Relaxed structures: amorphous SiO2/HfO2 with an oxide layer of 50% B and 50% Ga

Each slab has the added oxide between SiO2 below and HfO2 above. Learned potentials melted, quenched and relaxed it. DFT then relaxed only its middle, for up to 12 steps.

A slab (B4Ga4Hf24O108Si24), relaxed in r2SCAN:
164
Lattice="10.5 0 0 0 10.5 0 0 0 29" pbc="T T F"
O 5.556 5.339 5.458
O 2.915 6.08 5.485
O 3.831 10.454 5.497
O 4.749 7.971 5.579
O 6.627 9.704 5.601
O 1.243 9.675 5.732
O 7.293 3.114 6.01
Si 4.431 6.442 5.963
O 9.223 9.119 6
Si 5.069 9.499 6.037
O 1.045 4.351 6.119
O 0.517 7.113 6.117
Si 2.395 0.167 6.296
O 1.891 1.73 6.351
O 9.864 2.401 6.422
Si 1.555 5.878 6.374
Si 6.113 4.17 6.457
Si 0.204 8.68 6.509
Si 7.862 9.688 6.678
Si 0.844 2.901 6.855
O 4.822 3.277 6.929
Si 8.362 2.306 6.988
O 8.015 0.734 7.167
O 4.457 6.346 7.578
O 5.171 9.845 7.636
O 6.718 4.893 7.795
O 2.683 10.059 7.782
O 7.599 8.615 7.893
O 1.917 5.953 7.956
O 0.293 8.938 8.116
Si 4.509 2.993 8.508
O 8.348 3.036 8.459
O 0.941 3.118 8.469
Si 3.371 5.82 8.64
Si 4.021 10.445 8.618
O 3.85 1.557 8.707
Si 7.117 3.914 9.039
O 3.652 4.265 9.058
O 5.909 2.874 9.31
Si 7.717 8.679 9.511
Si 0.248 8.691 9.72
O 3.684 6.729 9.94
Si 0.693 3.559 10.022
O 9.209 8.325 10.017
O 6.751 7.512 10.096
O 4.088 9.918 10.119
O 7.341 10.125 10.152
O 7.165 4.833 10.328
O 1.569 4.881 10.339
O 0.745 10.126 10.273
O 1.082 7.497 10.479
O 9.733 4.145 10.578
O 1.195 2.257 10.878
Si 6.872 6.239 11.072
Si 0.437 0.853 11.274
O 9.396 1.254 11.297
Si 1.365 6.134 11.344
Si 3.992 6.796 11.53
Si 7.18 0.011 11.736
Si 4.262 9.764 11.718
Si 9.308 5.041 11.931
O 5.452 6.162 11.87
O 8.226 6.278 11.948
O 3.805 8.279 12.091
O 2.724 6.082 12.245
O 5.773 9.85 12.164
O 7.042 1.523 12.276
O 0.176 5.803 12.386
O 3.428 0.305 12.622
Ga 8.644 2.255 12.623
O 0.867 0.299 12.74
O 8.198 9.598 12.665
O 8.782 3.993 13.008
Si 2.192 0.281 13.655
B 7.898 9.373 13.966
O 9.562 1.775 14.245
O 7.287 8.261 14.446
O 2.136 1.635 14.557
O 2.205 9.53 14.669
O 8.227 10.314 14.932
B 9.157 0.767 15.055
O 5.01 6.395 15.402
O 2.254 4.289 15.505
Hf 0.764 2.382 15.669
O 10.176 4.127 15.763
O 7.177 3.607 15.905
O 0.653 7.269 15.898
Ga 0.956 5.489 15.977
Hf 6.736 7.216 15.964
Hf 4.135 4.743 16.067
Ga 1.831 8.662 16.149
O 9.909 0.821 16.221
O 4.946 3.008 16.316
B 6.279 2.77 16.529
Ga 8.573 4.502 16.522
O 8.494 6.347 16.529
O 6.668 1.784 17.378
O 3.157 8.499 17.431
O 6.108 8.383 17.467
O 1.201 1.863 17.564
O 3.331 5.589 17.663
O 5.963 5.678 17.655
O 8.738 9.036 17.73
O 0.738 9.15 17.712
O 0.642 5.593 17.823
Hf 9.919 7.35 17.959
Hf 9.846 0.24 18.191
Hf 4.497 7.182 18.161
O 8.747 4.481 18.495
O 9.129 2.215 18.714
B 9.589 3.459 18.991
Hf 7.207 8.908 19.214
O 3.142 0.188 19.318
Hf 6.995 1.685 19.309
Hf 2.111 1.845 19.346
Hf 1.985 5.416 19.3
Hf 7.041 5.451 19.318
O 8.321 7.093 19.269
Hf 2.096 9.009 19.32
O 2.889 3.648 19.442
O 8.335 0.097 19.538
O 5.882 0.071 19.739
O 6.235 3.611 19.749
O 0.229 3.689 19.718
O 3.121 7.187 19.662
O 0.534 7.32 19.704
O 0.616 0.192 19.779
O 5.804 7.187 19.793
O 1.722 1.913 21.426
O 6.972 1.913 21.424
O 1.724 5.413 21.428
O 6.973 5.415 21.425
O 1.726 8.908 21.43
O 6.974 8.911 21.426
O 4.446 1.921 21.619
O 9.695 1.912 21.618
O 4.444 5.423 21.622
O 9.696 5.416 21.622
O 4.446 8.918 21.621
O 9.698 8.912 21.621
Hf 0.312 0.163 21.908
Hf 5.561 0.169 21.907
Hf 0.311 3.664 21.908
Hf 5.561 3.672 21.907
Hf 0.315 7.164 21.913
Hf 5.563 7.17 21.91
Hf 2.975 1.919 23.01
Hf 8.223 1.912 23.008
Hf 2.975 5.42 23.014
Hf 8.226 5.413 23.011
Hf 2.978 8.917 23.015
Hf 8.227 8.912 23.011
O 1.68 0.169 23.383
O 4.122 0.171 23.432
O 6.928 0.167 23.382
O 9.371 0.163 23.433
O 1.679 3.669 23.384
O 4.122 3.671 23.434
O 6.929 3.667 23.382
O 9.371 3.661 23.431
O 1.684 7.164 23.389
O 4.127 7.171 23.441
O 6.934 7.165 23.384
O 9.376 7.165 23.439

A slab (B4Ga4Hf24O108Si24), relaxed in r2SCAN:
164
Lattice="10.5 0 0 0 10.5 0 0 0 28" pbc="T T F"
O 7.792 6.409 5.004
O 9.318 0.576 5.117
O 5.131 6.697 5.112
O 0.735 9.336 5.141
O 4.4 3.028 5.194
O 6.5 4.325 5.157
O 9.634 3.344 5.288
O 7.236 1.981 5.443
O 1.735 3.892 5.379
O 2.828 7.731 5.401
O 10.344 5.91 5.495
Si 6.416 5.857 5.579
Si 8.843 1.992 5.778
Si 5.953 2.95 5.759
O 9.013 8.357 5.757
Si 0.259 4.372 5.898
Si 9.833 9.723 5.854
Si 9.035 6.769 5.959
Si 2.049 9.017 5.999
Si 3.193 3.701 6.107
O 2.794 10.474 6.106
Si 3.943 6.858 6.214
O 3.531 5.275 6.588
O 3.059 2.506 7.229
O 6.294 5.914 7.208
O 9.304 1.963 7.347
O 5.747 2.725 7.348
Si 2.815 0.906 7.459
O 0.318 4.396 7.526
O 8.743 6.346 7.532
O 4.352 7.884 7.451
O 1.593 8.544 7.481
O 9.842 10.011 7.454
O 1.346 0.961 8.15
Si 10.226 0.905 8.181
O 3.918 0.04 8.344
Si 7.461 5.685 8.31
O 7.516 4.09 8.627
O 1.541 6.34 8.733
Si 4.255 8.952 8.699
Si 6.304 3.02 8.813
Si 1.611 7.918 8.932
Si 0.773 4.952 8.972
O 6.839 1.648 9.497
O 5.681 8.839 9.475
O 6.977 6.465 9.647
O 0.239 8.39 9.604
O 3.001 8.419 9.606
O 9.802 0.899 9.733
O 5.151 3.622 9.807
O 1.886 4.168 9.892
O 9.961 5.095 9.941
Si 6.685 7.903 10.36
O 8.188 8.533 10.46
Si 9.735 8.312 10.84
Si 7.036 1.684 11.115
Si 9.632 0.65 11.319
O 7.89 3.037 11.424
Si 5.018 3.454 11.436
Si 2.244 4.651 11.417
O 8.019 0.525 11.625
Si 9.94 5.393 11.562
O 2.785 6.183 11.591
O 10.05 7.008 11.7
O 10.233 9.625 11.719
O 5.562 1.934 11.783
O 5.983 7.777 11.81
O 3.488 3.709 11.913
B 7.482 4.23 11.939
O 6.13 4.479 12.103
O 10.464 1.688 12.166
O 0.784 4.683 12.185
O 8.483 5.115 12.207
O 2.705 8.429 12.39
B 3.148 7.17 12.463
Si 5.702 7.585 13.406
O 4.139 6.819 13.497
Hf 1.259 9.328 13.451
Ga 10.421 1.718 13.996
O 6.74 6.565 14.036
O 0.71 7.69 14.063
O 9.866 10.406 14.223
O 1.653 1.031 14.302
O 5.515 8.885 14.311
O 9.714 3.087 14.802
O 2.481 9.539 15.129
B 8.976 9.887 15.167
O 7.664 10.217 15.225
B 1.909 0.28 15.414
O 9.558 5.839 15.372
Ga 3.803 6.275 15.416
O 2.131 5.464 15.536
Ga 7.806 6.417 15.481
Ga 0.666 6.657 15.544
O 4.565 4.78 16.105
O 9.557 9.009 16.055
Hf 6.099 9.318 16.197
O 7.492 4.839 16.31
Hf 9.452 3.962 16.519
O 4.26 7.63 16.647
O 7.312 7.784 16.638
O 1.542 0.391 16.703
O 0.948 2.917 16.985
O 1.277 7.718 16.956
O 4.287 2.564 17.06
O 7.932 2.628 17.094
Hf 2.707 3.928 17.105
Hf 6.064 3.76 17.242
O 4.535 10.255 17.184
Hf 2.745 9.159 17.358
O 10.498 5.248 17.726
Hf 8.748 8.879 17.842
O 7.199 10.217 17.873
O 9.74 0.123 18.355
O 2.783 5.401 18.382
Hf 0.898 1.444 18.491
Hf 4.24 1.262 18.612
Hf 8.074 1.396 18.631
O 5.766 5.044 18.605
Hf 1.034 6.574 18.642
Hf 4.678 6.684 18.644
O 2.569 0.067 18.854
O 6.127 2.274 18.941
O 2.666 2.632 18.976
O 9.873 7.824 19.049
O 2.814 7.904 19.02
O 9.743 2.581 19.071
O 6.01 7.985 19.073
O 0.953 1.419 20.717
O 4.45 1.42 20.717
O 7.951 1.42 20.718
O 0.953 6.67 20.709
O 4.453 6.671 20.709
O 7.954 6.671 20.71
O 0.953 3.946 20.907
O 4.45 3.946 20.904
O 7.952 3.947 20.906
O 0.952 9.197 20.906
O 4.458 9.199 20.905
O 7.956 9.2 20.903
Hf 2.701 2.828 21.199
Hf 6.2 2.831 21.196
Hf 9.701 2.831 21.198
Hf 2.705 8.083 21.189
Hf 6.206 8.083 21.19
Hf 9.703 8.082 21.192
Hf 0.953 0.166 22.3
Hf 4.455 0.166 22.299
Hf 7.955 0.167 22.3
Hf 0.954 5.418 22.294
Hf 4.452 5.419 22.292
Hf 7.953 5.419 22.294
O 2.701 1.459 22.675
O 6.198 1.463 22.672
O 9.705 1.461 22.672
O 2.703 4.269 22.724
O 6.201 4.273 22.718
O 9.702 4.271 22.721
O 2.701 6.711 22.662
O 6.203 6.714 22.664
O 9.706 6.712 22.666
O 2.706 9.517 22.719
O 6.208 9.519 22.721
O 9.701 9.518 22.724

A slab (B4Ga4Hf24O108Si24), relaxed in r2SCAN:
164
Lattice="10.5 0 0 0 10.5 0 0 0 29" pbc="T T F"
O 3.676 7.601 5.41
O 3.082 10.198 5.544
O 5.307 5.463 5.625
O 2.122 2.226 5.707
O 2.661 4.949 5.701
O 0.123 4.007 5.902
O 5.762 9.239 5.917
Si 3.829 6.07 6.007
O 0.396 0.261 6.135
Si 4.127 9.036 6.089
O 7.866 4.524 6.159
O 7.292 7.121 6.151
O 8.358 9.813 6.214
Si 1.979 0.696 6.283
O 8.884 2.026 6.26
Si 1.704 3.715 6.263
Si 6.698 5.622 6.506
Si 9.169 3.607 6.584
Si 7.172 8.71 6.583
Si 9.377 0.523 6.712
O 3.804 6.419 7.59
O 4.008 9.13 7.706
O 2.336 0.606 7.878
O 1.901 3.538 7.866
O 6.119 5.39 8.058
O 9.402 3.874 8.169
O 7.287 8.563 8.217
O 9.405 0.626 8.339
O 8.967 6.445 8.453
Si 3.455 10.267 8.701
Si 4.685 5.792 8.781
Si 9.754 5.168 9.074
O 0.86 5.498 9.127
Si 8.414 7.812 9.128
O 4.608 0.813 9.224
Si 2.041 4.359 9.266
O 3.634 4.714 9.4
O 9.697 8.775 9.376
Si 9.612 10.361 9.743
O 2.758 9.49 9.923
O 5.058 6.766 10.013
O 0.414 0.397 10.536
O 7.687 7.553 10.53
O 9.309 4.96 10.603
O 1.706 3.654 10.689
O 8.392 0.026 10.821
Si 4.76 1.066 10.818
O 6.171 1.784 11.037
O 3.565 2.016 11.29
Si 3.16 9.285 11.475
Si 4.675 6.786 11.585
O 4.545 10.154 11.639
O 3.366 7.705 11.751
Si 2.374 2.869 11.946
Si 0.775 0.416 12.132
O 7.97 3.413 12.13
Si 8.836 4.773 12.127
O 4.684 5.285 12.13
Si 7.454 7.502 12.104
Si 6.832 2.331 12.412
O 1.957 9.835 12.398
O 5.838 7.575 12.465
Si 8.42 10.351 12.451
O 1.261 1.886 12.559
O 7.905 6.037 12.57
O 8.048 8.81 12.829
O 9.943 0.054 12.969
O 7.479 1.002 13.109
O 5.634 3.026 13.239
O 3.015 3.72 13.175
O 10.03 4.669 13.193
Si 4.548 4.223 13.367
B 10.064 5.17 14.501
O 3.591 7.639 14.492
Ga 5.324 7.981 14.613
O 4.883 5.013 14.737
O 9.568 6.407 14.742
O 5.941 9.627 14.739
O 6.536 6.673 15.203
B 6.137 5.301 15.281
O 0.754 8.883 15.309
O 4.171 1.825 15.44
O 0.151 4.421 15.464
Ga 2.175 7.888 15.501
Ga 5.28 0.356 15.816
O 6.97 4.411 15.803
Ga 8.361 7.015 15.906
O 0.159 1.521 15.985
B 3.308 1.349 16.371
O 8.411 8.787 16.36
Hf 10.352 10.186 16.496
O 3.561 10.476 16.643
Hf 0.404 3.23 16.977
O 2.526 2.165 17.185
O 2.467 7.357 17.224
O 6.101 0.433 17.474
O 8.352 6.026 17.479
O 5.489 2.908 17.727
O 8.995 3.241 17.725
O 8.852 0.392 17.77
Hf 7.151 4.171 17.849
O 1.901 4.666 17.785
O 5.306 5.427 17.793
O 5.319 8.429 17.84
O 1.417 10.242 17.785
Hf 7.343 9.39 18.049
Hf 3.788 3.959 18.103
Hf 3.313 8.983 18.2
O 9.561 8.512 18.717
O 0.413 2.384 19.05
Hf 1.999 1.214 19.224
Hf 5.583 1.479 19.216
Hf 1.965 6.319 19.158
Hf 5.463 6.806 19.243
B 0.216 9.068 19.222
Hf 8.96 1.66 19.258
Hf 8.856 6.633 19.326
O 1.302 8.273 19.319
O 7.221 2.661 19.447
O 7.204 7.877 19.431
O 3.669 2.455 19.463
O 3.665 7.601 19.607
O 3.671 10.426 19.631
O 3.639 5.148 19.737
O 7.231 5.313 19.691
O 0.122 5.634 19.693
O 7.19 0.105 19.753
O 0.158 10.351 19.82
O 1.943 1.207 21.401
O 5.443 1.21 21.396
O 8.934 1.209 21.398
O 1.945 6.458 21.406
O 5.447 6.461 21.407
O 8.936 6.46 21.409
O 1.947 3.93 21.594
O 5.444 3.933 21.6
O 8.942 3.933 21.597
O 1.946 9.18 21.597
O 5.449 9.179 21.6
O 8.945 9.179 21.597
Hf 0.195 5.046 21.886
Hf 3.696 5.046 21.888
Hf 7.193 5.049 21.891
Hf 0.194 10.294 21.883
Hf 3.698 10.293 21.881
Hf 7.195 10.295 21.881
Hf 1.945 2.457 22.984
Hf 5.444 2.455 22.984
Hf 8.941 2.459 22.983
Hf 1.946 7.709 22.989
Hf 5.447 7.708 22.994
Hf 8.944 7.71 22.993
O 0.188 1.162 23.354
O 3.697 1.159 23.354
O 7.19 1.162 23.355
O 0.196 3.602 23.407
O 3.692 3.602 23.413
O 7.193 3.604 23.413
O 0.196 6.412 23.361
O 3.696 6.412 23.363
O 7.192 6.412 23.371
O 0.196 8.855 23.412
O 3.696 8.854 23.411
O 7.198 8.857 23.416

A slab (B4Ga4Hf24O108Si24), relaxed in r2SCAN:
164
Lattice="10.5 0 0 0 10.5 0 0 0 29" pbc="T T F"
O 2.317 4.683 5.433
O 4.77 3.497 5.626
O 10.159 4.002 5.595
O 4.715 6.122 5.704
O 7.372 3.883 5.985
Si 3.841 4.795 6.025
O 1.594 2.268 6.207
Si 1.159 3.825 6.221
O 6.919 7.622 6.237
O 6.469 1.469 6.458
Si 6.066 3.047 6.509
Si 8.874 3.632 6.547
O 2.811 0.039 6.579
O 8.157 9.908 6.58
Si 5.41 7.195 6.713
O 8.982 2.022 6.84
O 4.389 8.449 6.781
O 9.612 7.793 6.994
Si 7.846 0.887 7.136
Si 8.081 8.376 7.121
Si 2.26 1.358 7.355
Si 3.17 9.232 7.472
O 3.602 4.779 7.624
O 1.856 8.238 7.639
O 1.033 4.197 7.808
O 8.996 4.578 7.869
O 5.712 3.369 8.081
Si 0.318 7.854 8.114
O 3.384 2.216 8.168
O 5.585 6.609 8.228
O 1.217 0.791 8.458
Si 4.162 3.597 8.567
O 7.768 0.681 8.721
Si 10.361 4.846 8.722
O 7.567 8.204 8.68
O 3.718 9.927 8.849
O 0.245 6.421 8.888
O 10.392 9.069 9.091
Si 6.393 7.344 9.435
Si 0.297 0.052 9.484
O 3.852 3.874 10.099
O 10.319 4.098 10.128
O 5.367 8.345 10.188
Si 4.631 9.78 10.184
O 5.741 0.455 10.272
Si 7.349 0.489 10.288
O 7.033 6.268 10.42
O 10.359 0.89 10.704
O 8.048 9.683 10.878
O 7.947 1.722 11.167
B 9.766 4.217 11.382
O 3.591 9.995 11.365
Si 3.316 3.588 11.646
O 2.72 2.029 11.672
O 9.092 5.328 11.745
Si 9.397 1.629 11.895
Si 7.629 6.019 11.937
O 0.193 8.645 12.01
O 2.252 4.677 12.144
Ga 8.929 8.712 12.086
O 9.876 3.119 12.2
Si 3.063 0.614 12.42
O 4.691 3.726 12.519
O 7.812 7.461 12.628
O 6.654 5.012 12.701
B 5.262 4.961 12.818
O 9.503 0.638 13.137
O 4.576 6.052 13.172
O 1.898 10.27 13.152
O 4.21 1.033 13.441
Si 1.14 8.802 13.361
Ga 2.78 5.788 13.586
O 2.003 7.494 13.632
O 0.09 9.21 14.579
Si 9.717 0.096 14.708
B 4.543 0.88 14.739
O 8.589 6.194 14.931
O 8.188 10.043 14.941
O 5.52 10.47 15.002
O 8.437 3.81 15.116
O 2.847 4.727 15.075
B 9.197 4.997 15.231
Ga 6.995 6.528 15.639
Si 6.79 9.744 15.636
O 10.338 1.196 15.658
O 3.913 1.558 15.742
O 10.437 4.946 15.738
O 6.268 8.203 15.652
O 6.061 4.883 15.754
O 6.5 2.107 15.967
Ga 3.132 3.254 15.959
Si 7.092 3.576 15.951
O 1.859 2.959 17.308
O 6.846 10.086 17.268
O 4.449 3.333 17.479
O 9.52 10.078 17.544
Hf 5.381 1.375 17.604
O 7.261 3.814 17.581
O 4.34 6.687 17.586
O 6.865 6.694 17.58
O 1.542 6.797 17.607
O 9.537 6.822 17.587
O 1.552 10.136 17.608
O 4.372 10.101 17.59
Hf 0.234 1.355 17.685
Hf 0.204 5.118 17.708
O 9.856 3.198 17.782
Hf 5.4 8.38 17.939
Hf 5.499 5.045 18.005
Hf 0.238 8.465 17.994
Hf 8.15 10.212 19.043
Hf 2.868 3.188 19.098
Hf 2.861 6.671 19.095
Hf 8.195 6.723 19.145
Hf 2.883 10.226 19.085
O 4.016 1.489 19.178
O 6.741 1.477 19.22
Hf 8.37 3.206 19.158
O 9.3 1.356 19.305
O 9.302 5.037 19.342
O 1.491 4.888 19.434
O 4 4.933 19.391
O 3.967 8.427 19.375
O 1.49 1.503 19.504
O 6.698 8.52 19.491
O 9.266 8.488 19.462
O 6.71 5.067 19.627
O 1.467 8.467 19.593
O 2.599 3.227 21.209
O 7.85 3.224 21.212
O 2.595 6.735 21.207
O 7.847 6.723 21.211
O 2.602 10.226 21.204
O 7.853 10.219 21.212
O 0.074 3.228 21.401
O 5.327 3.226 21.406
O 0.071 6.728 21.4
O 5.322 6.726 21.403
O 0.076 10.227 21.399
O 5.327 10.225 21.405
Hf 1.192 1.477 21.69
Hf 6.442 1.475 21.698
Hf 1.188 4.979 21.691
Hf 6.439 4.978 21.697
Hf 1.191 8.477 21.689
Hf 6.44 8.475 21.696
Hf 3.855 3.225 22.793
Hf 9.107 3.224 22.793
Hf 3.852 6.727 22.791
Hf 9.105 6.725 22.793
Hf 3.855 10.224 22.79
Hf 9.11 10.223 22.792
O 2.563 1.478 23.162
O 5.003 1.475 23.219
O 7.816 1.477 23.168
O 10.256 1.474 23.213
O 2.559 4.981 23.162
O 5 4.976 23.219
O 7.813 4.978 23.166
O 10.253 4.976 23.216
O 2.562 8.482 23.162
O 5.003 8.473 23.218
O 7.813 8.475 23.169
O 10.255 8.476 23.216

A slab (B4Ga4Hf24O108Si24), relaxed in r2SCAN:
164
Lattice="10.5 0 0 0 10.5 0 0 0 29" pbc="T T F"
O 1.498 8.148 5.368
O 4.139 8.991 5.498
O 9.318 9.075 5.47
O 6.758 9.815 5.737
O 3.448 6.298 5.788
Si 2.994 7.885 5.971
Si 0.307 8.926 6.159
O 0.81 10.486 6.263
Si 5.265 9.789 6.424
Si 8.231 9.89 6.396
O 5.073 0.924 6.598
O 8.931 0.849 6.788
O 4.364 3.748 6.829
O 0.397 2.699 7.04
Si 3.603 5.219 7.049
Si 0.012 1.104 7.151
Si 4.455 2.186 7.435
O 2.082 4.79 7.479
O 2.952 1.601 7.634
O 2.825 8.132 7.579
O 10.45 8.149 7.578
O 5.263 8.869 7.801
O 8.076 9.159 7.829
Si 1.056 3.74 8.149
O 4.382 6.175 8.157
O 8.307 6.559 8.249
Si 4.171 7.804 8.437
Si 9.045 8.014 8.407
O 0.596 0.721 8.649
O 5.297 2.321 8.834
O 6.665 4.502 8.95
Si 2.056 1.378 8.967
O 10.365 4.466 8.956
O 1.806 2.934 9.367
Si 7.516 5.788 9.416
Si 6.087 3.255 9.918
O 9.295 8.208 9.945
O 3.969 8.186 9.965
O 2.884 0.628 10.113
O 6.516 6.865 10.142
Si 10.007 4.631 10.549
O 8.551 5.328 10.554
O 7.191 2.51 10.832
O 4.869 3.81 10.987
O 8.953 0.05 11.117
O 9.972 3.207 11.264
Si 9.059 8.985 11.327
O 0.432 5.724 11.368
Si 3.722 8.2 11.546
Ga 8.826 1.818 11.564
Si 2.924 0.59 11.73
Si 6.563 7.261 11.702
O 2.377 7.378 11.831
O 7.668 8.392 11.999
O 10.355 8.359 12.123
O 1.393 0.694 12.214
Si 0.834 7.04 12.222
O 5.071 7.602 12.237
O 3.58 9.685 12.158
O 3.93 1.745 12.327
Si 4.162 3.347 12.372
O 6.961 5.902 12.525
O 2.742 3.867 13.059
O 9.541 1.478 13.319
O 5.206 4.002 13.546
Si 0.491 0.822 13.585
Si 6.549 4.94 13.691
O 0.833 6.81 13.831
O 7.818 3.882 13.999
O 0.299 4.114 14.187
Si 1.77 3.394 14.304
O 0.55 9.962 14.439
O 1.453 1.841 14.454
Si 9.324 4.203 14.768
Ga 0.823 8.282 14.836
O 6.211 5.897 14.988
O 7.845 7.667 15.072
O 9.104 5.677 15.332
O 3.55 6.213 15.306
B 6.549 7.226 15.297
O 6.981 0.806 15.4
B 8.969 7.001 15.463
Ga 7.243 2.554 15.596
O 2.579 3.695 15.733
Ga 4.266 4.588 15.703
O 5.704 8.057 15.913
O 9.002 3.171 15.991
O 5.725 3.473 16.091
O 9.948 7.735 16.125
O 2.258 8.103 16.075
B 3.278 7.151 16.179
B 7.679 0.146 16.338
O 8.992 10.405 16.437
O 3.852 7.281 17.499
O 7.025 10.129 17.54
O 0.476 2.11 17.743
O 4.05 4.695 17.684
Hf 9.124 8.856 17.744
O 7.439 2.204 17.767
O 0.472 4.625 17.781
O 3.992 2.203 17.868
O 7.502 7.627 17.862
Hf 5.644 8.553 17.87
O 0.565 9.638 17.919
O 3.968 9.864 17.858
Hf 2.189 3.254 17.965
O 7.498 4.715 17.958
Hf 9.257 3.331 18.1
Hf 2.32 8.741 18.12
Hf 5.73 3.359 18.196
O 9.534 7.134 19.075
Hf 0.449 0.736 19.272
Hf 3.992 0.786 19.336
Hf 7.406 0.764 19.327
Hf 3.961 5.941 19.268
Hf 7.578 6.144 19.264
O 2.107 7.103 19.278
Hf 0.482 5.839 19.354
O 5.62 7.112 19.352
O 2.177 1.849 19.51
O 9.211 1.887 19.549
O 9.07 9.861 19.604
O 5.74 1.903 19.66
O 2.295 4.539 19.695
O 5.777 9.845 19.742
O 5.603 4.632 19.791
O 9.258 4.634 19.797
O 2.262 9.882 19.811
O 0.47 0.511 21.426
O 3.955 0.504 21.421
O 7.475 0.506 21.426
O 0.471 5.76 21.421
O 3.971 5.756 21.424
O 7.453 5.759 21.426
O 0.465 3.237 21.623
O 3.964 3.227 21.607
O 7.46 3.233 21.613
O 0.47 8.483 21.613
O 3.968 8.479 21.615
O 7.471 8.483 21.623
Hf 9.212 4.348 21.906
Hf 2.218 4.351 21.904
Hf 5.71 4.353 21.909
Hf 2.219 9.601 21.907
Hf 5.718 9.594 21.905
Hf 9.222 9.602 21.912
Hf 0.466 1.765 23.01
Hf 3.962 1.764 23.002
Hf 7.463 1.767 23.004
Hf 0.47 7.017 23.004
Hf 3.967 7.013 23.008
Hf 7.466 7.012 23.01
O 2.214 0.473 23.382
O 5.712 0.472 23.368
O 9.22 0.474 23.384
O 2.219 2.915 23.433
O 5.71 2.913 23.433
O 9.208 2.914 23.432
O 2.219 5.723 23.376
O 5.712 5.721 23.387
O 9.215 5.723 23.372
O 2.217 8.165 23.434
O 5.716 8.163 23.435
O 9.222 8.163 23.436

A slab (B4Ga4Hf24O108Si24), relaxed in r2SCAN:
164
Lattice="10.5 0 0 0 10.5 0 0 0 29" pbc="T T F"
O 9.98 6.447 5.412
O 8.835 9.25 5.433
O 8.344 1.584 5.84
O 1.002 4.284 5.759
Si 9.176 7.733 6.051
O 4.013 0.08 6.214
O 3.7 4.014 6.176
O 8.813 4.104 6.154
O 7.734 7.048 6.243
O 5.351 8.254 6.207
O 2.123 1.965 6.279
Si 10.143 5.045 6.253
Si 8.335 0.041 6.362
O 6.27 3.27 6.424
Si 2.203 3.553 6.584
O 1.362 9.98 6.638
Si 7.845 2.907 6.675
O 6.756 10.362 6.701
O 5.545 5.747 6.794
Si 5.262 9.753 6.83
Si 2.582 0.539 6.867
Si 6.294 7.138 6.924
Si 5.084 4.227 6.992
O 10.095 8.07 7.348
O 9.394 0.018 7.617
Si 0.196 9.522 7.703
O 10.331 5.324 7.855
O 1.98 3.914 8.172
O 7.871 2.614 8.29
O 4.989 9.603 8.417
O 2.798 0.661 8.466
O 6.611 7.559 8.471
O 4.756 4.007 8.562
Si 0.583 4.335 8.902
O 10.26 2.956 9.075
O 0.914 9.46 9.152
Si 5.982 8.712 9.418
Si 8.8 2.553 9.58
Si 1.924 0.153 9.742
O 7.376 9.313 10.014
Si 4.543 3.661 10.1
O 8.472 1.128 10.233
O 3.8 2.247 10.308
O 0.649 5.104 10.313
O 0.984 1.127 10.617
O 5.818 0.596 10.748
O 8.498 3.664 10.71
O 5.132 8.246 10.707
O 3.692 4.81 10.822
Si 7.379 0.152 10.893
O 5.941 3.478 10.874
O 3.142 10.369 10.881
Si 4.349 1.047 11.244
Si 7.263 3.787 11.722
Si 0.697 4.843 11.927
Si 0.877 1.761 12.134
O 1.232 3.32 12.084
Si 3.454 5.364 12.313
Si 4.925 8.105 12.312
O 7.17 5.209 12.381
O 7.804 0.03 12.461
O 1.911 5.749 12.514
O 4.339 6.642 12.546
O 0.898 8.739 12.452
O 9.829 1.715 12.574
Ga 2.33 9.772 12.745
O 4.497 1.512 12.764
O 9.879 5.186 12.77
O 7.33 2.521 12.863
O 3.978 9.179 13.028
O 1.802 0.947 13.148
Si 8.457 1.298 13.239
O 6.307 8.149 13.188
O 9.308 7.974 13.276
O 3.882 4.265 13.484
Hf 8.42 6.288 13.519
B 10.486 8.654 13.462
Hf 5.442 2.421 14.282
B 6.016 7.682 14.502
O 6.327 6.346 14.572
O 0.22 9.249 14.683
O 8.693 1.089 14.835
Si 3.292 4.41 15.036
O 6.998 3.537 15.169
O 5.852 0.911 15.316
O 1.784 3.976 15.251
O 3.517 5.97 15.482
O 8.56 6.004 15.538
O 5.558 8.376 15.516
O 4.372 3.387 15.763
Ga 6.843 5.219 15.889
Ga 5.285 9.942 16.331
Hf 10.139 10.273 16.278
Hf 8.116 2.305 16.441
O 1.021 1.326 16.558
O 9.601 3.466 16.66
B 3.246 6.145 16.814
O 8.599 8.954 16.801
Hf 1.089 3.373 17.046
Ga 8.852 7.127 16.978
O 3.759 10.28 17.191
O 6.193 4.979 17.536
O 9.021 0.908 17.584
O 2.954 4.968 17.56
O 3.322 7.245 17.561
O 6.528 2.267 17.762
O 10.209 6.365 17.772
O 6.482 9.89 17.778
O 2.877 2.461 17.891
Hf 2.222 0.565 18.041
O 7.253 7.527 18.018
B 7.609 8.982 18.001
O 0.546 9.74 17.997
Hf 4.691 3.299 18.122
O 0.747 3.992 18.889
Hf 6.668 0.864 19.242
O 8.216 9.486 19.219
Hf 6.423 6.069 19.269
Hf 3.209 6.209 19.313
Hf 9.854 0.231 19.499
O 4.715 4.753 19.494
Hf 10.264 5.528 19.516
O 1.163 1.129 19.699
O 4.967 1.878 19.654
O 8.376 1.671 19.849
O 4.865 7.284 19.782
O 8.291 5.871 19.853
O 1.349 6.769 19.852
O 3.055 3.615 21.397
O 6.56 3.619 21.399
O 10.056 3.616 21.394
O 3.07 8.869 21.404
O 6.566 8.87 21.409
O 10.061 8.866 21.406
O 3.061 1.093 21.594
O 6.562 1.096 21.601
O 10.062 1.092 21.588
O 3.061 6.345 21.592
O 6.561 6.346 21.599
O 10.061 6.345 21.592
Hf 1.31 2.21 21.878
Hf 4.81 2.211 21.885
Hf 8.313 2.211 21.882
Hf 1.312 7.461 21.887
Hf 4.813 7.462 21.891
Hf 8.313 7.465 21.892
Hf 3.058 4.875 22.978
Hf 6.56 4.876 22.983
Hf 10.059 4.874 22.977
Hf 3.063 10.127 22.986
Hf 6.563 10.128 22.99
Hf 10.063 10.129 22.984
O 1.308 3.586 23.347
O 1.31 0.778 23.41
O 4.809 0.778 23.415
O 8.316 0.779 23.412
O 4.808 3.585 23.352
O 8.31 3.587 23.351
O 1.31 6.025 23.408
O 4.807 6.025 23.414
O 8.312 6.026 23.412
O 1.315 8.836 23.356
O 4.813 8.838 23.361
O 8.313 8.838 23.364
